Relaxed structures from a DFT study of the reaction SiH2Cl* → SiHCl* + H* (decomposition of an adsorbed fragment; the group's H moves to a surface Si atom that is three or more bonds from its site, and its Si atom bonds to a surface Si atom that is two bonds from its site) at the two atoms of one dimer (Si-SiH2Cl and Si-Cl) on otherwise clean Si(001)-2×1

They can include metastable forms and reference structures, such as a clean host or a free molecule. Learned potentials proposed many of the starting structures, and made any amorphous part.

A slab (Cl2H34Si113), relaxed in r2SCAN+rVV10 with the first 64 atoms held:
149
Lattice="15.3748 0 0 0 15.3748 0 0 0 25" pbc="T T F"
H 1.922 0.789 6
H 5.766 0.789 6
H 9.609 0.789 6
H 13.453 0.789 6
H 1.922 3.055 6
H 5.766 3.055 6
H 9.609 3.055 6
H 13.453 3.055 6
H 1.922 4.633 6
H 5.766 4.633 6
H 9.609 4.633 6
H 13.453 4.633 6
H 1.922 6.899 6
H 5.766 6.899 6
H 9.609 6.899 6
H 13.453 6.899 6
H 1.922 8.476 6
H 5.766 8.476 6
H 9.609 8.476 6
H 13.453 8.476 6
H 1.922 10.742 6
H 5.766 10.742 6
H 9.609 10.742 6
H 13.453 10.742 6
H 1.922 12.32 6
H 5.766 12.32 6
H 9.609 12.32 6
H 13.453 12.32 6
H 1.922 14.586 6
H 5.766 14.586 6
H 9.609 14.586 6
H 13.453 14.586 6
Si 1.922 1.922 6.968
Si 5.766 1.922 6.968
Si 9.609 1.922 6.968
Si 13.453 1.922 6.968
Si 1.922 5.766 6.968
Si 5.766 5.766 6.968
Si 9.609 5.766 6.968
Si 13.453 5.766 6.968
Si 1.922 9.609 6.968
Si 5.766 9.609 6.968
Si 9.609 9.609 6.968
Si 13.453 9.609 6.968
Si 1.922 13.453 6.968
Si 5.766 13.453 6.968
Si 9.609 13.453 6.968
Si 13.453 13.453 6.968
Si 0 1.922 8.327
Si 3.844 1.922 8.327
Si 7.687 1.922 8.327
Si 11.531 1.922 8.327
Si 0 5.766 8.327
Si 3.844 5.766 8.327
Si 7.687 5.766 8.327
Si 11.531 5.766 8.327
Si 0 9.609 8.327
Si 3.844 9.609 8.327
Si 7.687 9.609 8.327
Si 11.531 9.609 8.327
Si 0 13.453 8.327
Si 3.844 13.453 8.327
Si 7.687 13.453 8.327
Si 11.531 13.453 8.327
Si 3.872 0.003 9.695
Si 7.636 0.003 9.701
Si 11.524 0.007 9.706
Si 15.312 0.001 9.679
Si 3.899 3.835 9.669
Si 7.671 3.84 9.678
Si 11.604 3.833 9.669
Si 15.364 3.841 9.682
Si 3.86 7.694 9.674
Si 7.64 7.691 9.68
Si 11.571 7.7 9.668
Si 15.328 7.69 9.673
Si 3.904 11.529 9.686
Si 7.663 11.528 9.691
Si 11.562 11.522 9.702
Si 15.348 11.531 9.688
Si 1.892 0 10.938
Si 1.956 3.842 10.941
Si 9.651 3.813 10.915
Si 1.9 7.688 10.939
Si 9.615 7.724 10.919
Si 1.945 11.532 10.94
Si 9.568 0.018 11.017
Si 9.604 11.505 10.989
Si 13.423 0.002 11.133
Si 5.777 3.82 11.114
Si 13.486 3.839 11.13
Si 5.735 7.706 11.115
Si 13.448 7.695 11.119
Si 13.462 11.527 11.145
Si 5.751 0.008 11.166
Si 5.788 11.53 11.152
Si 9.706 5.767 12.133
Si 1.917 1.92 12.266
Si 9.549 1.968 12.35
Si 1.943 5.766 12.266
Si 1.913 9.609 12.266
Si 9.561 9.58 12.334
Si 9.562 13.435 12.302
Si 1.915 13.454 12.266
Si 13.463 1.922 12.545
Si 5.737 5.762 12.457
Si 13.503 5.771 12.511
Si 13.453 9.6 12.548
Si 13.457 13.458 12.541
Si 5.773 1.937 12.585
Si 5.758 9.6 12.563
Si 5.766 13.453 12.566
Si 7.847 5.764 13.478
Si 11.463 5.769 13.697
Si 0.108 1.81 13.808
Si 3.729 2.031 13.803
Si 11.437 1.982 13.807
Si 3.764 5.659 13.798
Si 0.128 5.873 13.795
Si 0.103 9.492 13.806
Si 11.413 9.596 13.789
Si 3.727 9.72 13.797
Si 3.729 13.348 13.801
Si 11.426 13.407 13.786
Si 7.785 13.493 13.833
Si 0.102 13.56 13.803
Si 7.77 1.945 13.921
Si 7.752 9.544 13.881
Si 2.844 0.002 14.539
Si 0.997 3.841 14.534
Si 2.862 7.684 14.529
Si 0.981 11.526 14.535
Si 10.473 0.01 14.571
Si 10.76 3.918 14.931
Si 10.794 7.637 14.944
Si 8.375 4.028 14.981
Si 8.394 7.499 14.972
Si 8.346 11.526 15.033
Si 10.745 11.507 14.972
Si 8.268 0.005 15.209
Si 3.221 3.848 15.257
Si 0.639 7.679 15.265
Si 3.204 11.532 15.257
Si 0.62 15.371 15.269
H 6.115 5.783 16.255
Si 7.599 5.773 16.429
H 7.86 11.543 16.442
Cl 11.554 7.578 16.878
Cl 7.983 5.781 18.455

A slab (Cl2H34Si113), relaxed in r2SCAN+rVV10 with the first 64 atoms held:
149
Lattice="15.3748 0 0 0 15.3748 0 0 0 25" pbc="T T F"
H 1.922 0.789 6
H 5.766 0.789 6
H 9.609 0.789 6
H 13.453 0.789 6
H 1.922 3.055 6
H 5.766 3.055 6
H 9.609 3.055 6
H 13.453 3.055 6
H 1.922 4.633 6
H 5.766 4.633 6
H 9.609 4.633 6
H 13.453 4.633 6
H 1.922 6.899 6
H 5.766 6.899 6
H 9.609 6.899 6
H 13.453 6.899 6
H 1.922 8.476 6
H 5.766 8.476 6
H 9.609 8.476 6
H 13.453 8.476 6
H 1.922 10.742 6
H 5.766 10.742 6
H 9.609 10.742 6
H 13.453 10.742 6
H 1.922 12.32 6
H 5.766 12.32 6
H 9.609 12.32 6
H 13.453 12.32 6
H 1.922 14.586 6
H 5.766 14.586 6
H 9.609 14.586 6
H 13.453 14.586 6
Si 1.922 1.922 6.968
Si 5.766 1.922 6.968
Si 9.609 1.922 6.968
Si 13.453 1.922 6.968
Si 1.922 5.766 6.968
Si 5.766 5.766 6.968
Si 9.609 5.766 6.968
Si 13.453 5.766 6.968
Si 1.922 9.609 6.968
Si 5.766 9.609 6.968
Si 9.609 9.609 6.968
Si 13.453 9.609 6.968
Si 1.922 13.453 6.968
Si 5.766 13.453 6.968
Si 9.609 13.453 6.968
Si 13.453 13.453 6.968
Si 0 1.922 8.327
Si 3.844 1.922 8.327
Si 7.687 1.922 8.327
Si 11.531 1.922 8.327
Si 0 5.766 8.327
Si 3.844 5.766 8.327
Si 7.687 5.766 8.327
Si 11.531 5.766 8.327
Si 0 9.609 8.327
Si 3.844 9.609 8.327
Si 7.687 9.609 8.327
Si 11.531 9.609 8.327
Si 0 13.453 8.327
Si 3.844 13.453 8.327
Si 7.687 13.453 8.327
Si 11.531 13.453 8.327
Si 7.63 0 9.704
Si 11.516 -0.001 9.716
Si 3.899 3.845 9.682
Si 7.656 3.846 9.684
Si 11.568 3.85 9.697
Si 15.351 3.844 9.682
Si 3.857 7.682 9.674
Si 7.638 7.682 9.68
Si 11.578 7.67 9.665
Si 15.327 7.686 9.672
Si 3.902 11.538 9.672
Si 7.678 11.539 9.686
Si 11.61 11.544 9.671
Si 15.365 11.534 9.684
Si 3.866 15.369 9.694
Si 15.307 15.371 9.677
Si 1.943 3.845 10.939
Si 1.898 7.693 10.941
Si 9.617 7.675 10.906
Si 1.957 11.534 10.941
Si 9.661 11.58 10.921
Si 1.887 15.371 10.935
Si 9.6 3.874 10.971
Si 9.55 15.353 11.034
Si 5.785 3.843 11.146
Si 13.471 3.843 11.137
Si 5.734 7.685 11.113
Si 13.45 7.69 11.121
Si 5.781 11.548 11.119
Si 13.492 11.531 11.135
Si 13.421 15.353 11.135
Si 5.744 15.343 11.167
Si 9.726 9.619 12.13
Si 1.914 1.92 12.257
Si 9.596 1.967 12.313
Si 1.916 5.768 12.263
Si 9.591 5.796 12.31
Si 1.941 9.613 12.271
Si 1.915 13.456 12.27
Si 9.569 13.422 12.388
Si 5.729 1.911 12.544
Si 13.48 1.906 12.524
Si 5.736 5.78 12.543
Si 13.473 5.773 12.53
Si 5.752 9.615 12.48
Si 13.472 9.604 12.527
Si 5.785 13.42 12.605
Si 13.439 13.441 12.56
Si 7.877 9.62 13.481
Si 11.439 9.689 13.728
Si 0.112 1.808 13.803
Si 7.722 1.785 13.839
Si 11.464 1.913 13.775
Si 3.713 2.023 13.803
Si 3.72 5.663 13.801
Si 11.44 5.774 13.764
Si 0.109 5.883 13.807
Si 7.732 5.888 13.847
Si 0.113 9.499 13.787
Si 3.762 9.722 13.803
Si 3.729 13.337 13.808
Si 0.096 13.561 13.8
Si 11.443 13.262 13.869
Si 7.785 13.352 13.947
Si 0.985 3.847 14.532
Si 2.86 7.703 14.537
Si 0.979 11.53 14.523
Si 2.842 15.362 14.542
Si 8.484 3.82 14.618
Si 10.561 15.279 14.562
Si 10.844 7.746 14.904
Si 10.848 3.838 14.98
Si 8.448 7.893 14.971
Si 8.518 11.293 15.006
Si 8.329 15.31 15.195
Si 3.209 3.844 15.261
Si 0.634 7.699 15.264
Si 10.941 11.415 15.276
Si 3.193 11.527 15.255
Si 0.617 15.369 15.267
H 11.203 3.859 16.426
Si 7.835 9.585 16.581
Cl 11.59 7.734 16.85
Cl 5.777 9.492 16.852
H 8.417 9.534 17.951

A slab (Cl2H34Si113), relaxed in r2SCAN+rVV10 with the first 64 atoms held:
149
Lattice="15.3748 0 0 0 15.3748 0 0 0 25" pbc="T T F"
H 1.922 0.789 6
H 5.766 0.789 6
H 9.609 0.789 6
H 13.453 0.789 6
H 1.922 3.055 6
H 5.766 3.055 6
H 9.609 3.055 6
H 13.453 3.055 6
H 1.922 4.633 6
H 5.766 4.633 6
H 9.609 4.633 6
H 13.453 4.633 6
H 1.922 6.899 6
H 5.766 6.899 6
H 9.609 6.899 6
H 13.453 6.899 6
H 1.922 8.476 6
H 5.766 8.476 6
H 9.609 8.476 6
H 13.453 8.476 6
H 1.922 10.742 6
H 5.766 10.742 6
H 9.609 10.742 6
H 13.453 10.742 6
H 1.922 12.32 6
H 5.766 12.32 6
H 9.609 12.32 6
H 13.453 12.32 6
H 1.922 14.586 6
H 5.766 14.586 6
H 9.609 14.586 6
H 13.453 14.586 6
Si 1.922 1.922 6.968
Si 5.766 1.922 6.968
Si 9.609 1.922 6.968
Si 13.453 1.922 6.968
Si 1.922 5.766 6.968
Si 5.766 5.766 6.968
Si 9.609 5.766 6.968
Si 13.453 5.766 6.968
Si 1.922 9.609 6.968
Si 5.766 9.609 6.968
Si 9.609 9.609 6.968
Si 13.453 9.609 6.968
Si 1.922 13.453 6.968
Si 5.766 13.453 6.968
Si 9.609 13.453 6.968
Si 13.453 13.453 6.968
Si 0 1.922 8.327
Si 3.844 1.922 8.327
Si 7.687 1.922 8.327
Si 11.531 1.922 8.327
Si 0 5.766 8.327
Si 3.844 5.766 8.327
Si 7.687 5.766 8.327
Si 11.531 5.766 8.327
Si 0 9.609 8.327
Si 3.844 9.609 8.327
Si 7.687 9.609 8.327
Si 11.531 9.609 8.327
Si 0 13.453 8.327
Si 3.844 13.453 8.327
Si 7.687 13.453 8.327
Si 11.531 13.453 8.327
Si 15.312 -0.001 9.679
Si 3.902 3.846 9.687
Si 7.658 3.847 9.688
Si 15.347 3.844 9.689
Si 11.559 3.852 9.704
Si 3.861 7.68 9.675
Si 7.64 7.683 9.682
Si 11.575 7.674 9.665
Si 15.33 7.685 9.671
Si 3.898 11.539 9.67
Si 7.669 11.535 9.677
Si 11.606 11.542 9.667
Si 15.365 11.535 9.682
Si 3.872 15.371 9.696
Si 7.637 15.372 9.704
Si 11.523 15.368 9.707
Si 1.892 0.003 10.937
Si 1.944 3.845 10.942
Si 9.62 7.648 10.914
Si 1.9 7.689 10.939
Si 1.955 11.535 10.942
Si 9.651 11.564 10.907
Si 9.596 3.872 10.987
Si 9.569 15.353 11.021
Si 13.422 -0.001 11.132
Si 13.462 3.845 11.145
Si 5.736 7.671 11.119
Si 13.45 7.677 11.114
Si 13.487 11.538 11.129
Si 5.777 11.551 11.116
Si 5.787 3.847 11.153
Si 5.752 15.364 11.17
Si 9.7 9.609 12.117
Si 1.915 1.922 12.267
Si 9.564 1.942 12.299
Si 1.914 5.768 12.268
Si 9.565 5.796 12.334
Si 1.941 9.611 12.265
Si 1.916 13.459 12.266
Si 9.548 13.4 12.354
Si 13.453 1.914 12.545
Si 13.454 5.774 12.545
Si 5.737 9.612 12.467
Si 13.504 9.602 12.502
Si 13.459 13.456 12.545
Si 5.76 1.924 12.564
Si 5.756 5.776 12.568
Si 5.773 13.431 12.59
Si 7.854 9.607 13.479
Si 11.463 9.603 13.679
Si 0.103 1.814 13.805
Si 7.777 1.878 13.832
Si 3.727 2.032 13.805
Si 11.416 1.964 13.785
Si 3.724 5.661 13.803
Si 11.414 5.765 13.783
Si 0.102 5.883 13.806
Si 0.124 9.496 13.79
Si 3.756 9.718 13.801
Si 3.727 13.346 13.804
Si 11.436 13.388 13.814
Si 0.103 13.571 13.804
Si 7.752 5.837 13.884
Si 7.77 13.411 13.93
Si 2.854 0.001 14.545
Si 0.979 3.849 14.536
Si 2.857 7.696 14.538
Si 0.981 11.534 14.519
Si 10.464 15.358 14.568
Si 10.808 7.732 14.92
Si 10.762 11.443 14.926
Si 8.382 3.851 14.968
Si 10.775 3.865 15.027
Si 8.411 7.883 14.97
Si 8.372 11.32 14.998
Si 3.195 11.53 15.247
Si 8.26 15.361 15.201
Si 0.627 0.004 15.268
Si 3.202 3.847 15.261
Si 0.63 7.695 15.269
H 11.324 3.857 16.412
Si 7.83 9.571 16.582
Cl 11.57 7.802 16.86
Cl 5.783 9.496 16.91
H 8.457 9.572 17.931

A slab (Cl2H34Si113), relaxed in r2SCAN+rVV10 with the first 64 atoms held:
149
Lattice="15.3748 0 0 0 15.3748 0 0 0 25" pbc="T T F"
H 1.922 0.789 6
H 5.766 0.789 6
H 9.609 0.789 6
H 13.453 0.789 6
H 1.922 3.055 6
H 5.766 3.055 6
H 9.609 3.055 6
H 13.453 3.055 6
H 1.922 4.633 6
H 5.766 4.633 6
H 9.609 4.633 6
H 13.453 4.633 6
H 1.922 6.899 6
H 5.766 6.899 6
H 9.609 6.899 6
H 13.453 6.899 6
H 1.922 8.476 6
H 5.766 8.476 6
H 9.609 8.476 6
H 13.453 8.476 6
H 1.922 10.742 6
H 5.766 10.742 6
H 9.609 10.742 6
H 13.453 10.742 6
H 1.922 12.32 6
H 5.766 12.32 6
H 9.609 12.32 6
H 13.453 12.32 6
H 1.922 14.586 6
H 5.766 14.586 6
H 9.609 14.586 6
H 13.453 14.586 6
Si 1.922 1.922 6.968
Si 5.766 1.922 6.968
Si 9.609 1.922 6.968
Si 13.453 1.922 6.968
Si 1.922 5.766 6.968
Si 5.766 5.766 6.968
Si 9.609 5.766 6.968
Si 13.453 5.766 6.968
Si 1.922 9.609 6.968
Si 5.766 9.609 6.968
Si 9.609 9.609 6.968
Si 13.453 9.609 6.968
Si 1.922 13.453 6.968
Si 5.766 13.453 6.968
Si 9.609 13.453 6.968
Si 13.453 13.453 6.968
Si 0 1.922 8.327
Si 3.844 1.922 8.327
Si 7.687 1.922 8.327
Si 11.531 1.922 8.327
Si 0 5.766 8.327
Si 3.844 5.766 8.327
Si 7.687 5.766 8.327
Si 11.531 5.766 8.327
Si 0 9.609 8.327
Si 3.844 9.609 8.327
Si 7.687 9.609 8.327
Si 11.531 9.609 8.327
Si 0 13.453 8.327
Si 3.844 13.453 8.327
Si 7.687 13.453 8.327
Si 11.531 13.453 8.327
Si 15.307 0.001 9.681
Si 3.907 3.846 9.689
Si 7.669 3.847 9.696
Si 15.348 3.844 9.69
Si 11.568 3.852 9.705
Si 3.858 7.681 9.678
Si 7.632 7.685 9.677
Si 11.573 7.673 9.665
Si 15.324 7.683 9.676
Si 3.899 11.539 9.672
Si 7.664 11.535 9.675
Si 11.606 11.543 9.666
Si 15.366 11.535 9.68
Si 3.869 15.372 9.696
Si 7.629 15.37 9.698
Si 11.526 15.368 9.702
Si 1.889 0.004 10.938
Si 1.947 3.846 10.942
Si 1.897 7.689 10.942
Si 9.609 7.653 10.901
Si 1.954 11.536 10.942
Si 9.647 11.561 10.9
Si 9.612 3.866 10.997
Si 9.564 15.346 10.999
Si 13.417 0.006 11.139
Si 5.736 7.675 11.123
Si 13.444 7.672 11.125
Si 13.489 11.538 11.125
Si 5.777 11.552 11.12
Si 5.796 3.847 11.158
Si 13.467 3.847 11.153
Si 5.749 15.363 11.17
Si 9.702 9.607 12.114
Si 1.916 1.924 12.268
Si 9.592 1.918 12.299
Si 1.915 5.768 12.271
Si 9.591 5.807 12.333
Si 1.941 9.613 12.267
Si 9.545 13.403 12.333
Si 1.913 13.46 12.267
Si 5.74 9.615 12.475
Si 13.501 9.604 12.501
Si 13.453 13.456 12.538
Si 5.761 1.922 12.568
Si 13.442 1.921 12.561
Si 5.758 5.778 12.572
Si 13.441 5.768 12.564
Si 5.775 13.434 12.595
Si 7.863 9.614 13.484
Si 11.458 9.61 13.674
Si 0.102 1.818 13.805
Si 7.782 1.817 13.837
Si 3.727 2.032 13.809
Si 11.413 2.022 13.827
Si 3.725 5.662 13.808
Si 11.403 5.717 13.822
Si 0.101 5.879 13.808
Si 0.121 9.498 13.789
Si 3.755 9.721 13.804
Si 3.724 13.348 13.804
Si 11.421 13.39 13.788
Si 0.097 13.571 13.802
Si 7.755 5.876 13.895
Si 7.782 13.426 13.927
Si 2.844 0.002 14.545
Si 0.984 3.849 14.541
Si 2.857 7.698 14.54
Si 0.978 11.536 14.518
Si 10.496 0.007 14.567
Si 8.691 3.841 14.591
Si 10.846 7.726 14.921
Si 8.45 7.903 14.981
Si 8.393 11.332 14.993
Si 10.792 11.448 14.973
Si 10.91 3.865 15.237
Si 3.191 11.534 15.249
Si 0.618 0.005 15.267
Si 3.208 3.847 15.268
Si 0.63 7.695 15.265
Si 8.29 15.347 15.255
H 11.364 11.419 16.349
Si 7.844 9.59 16.587
Cl 11.603 7.843 16.859
Cl 5.795 9.504 16.903
H 8.462 9.596 17.941
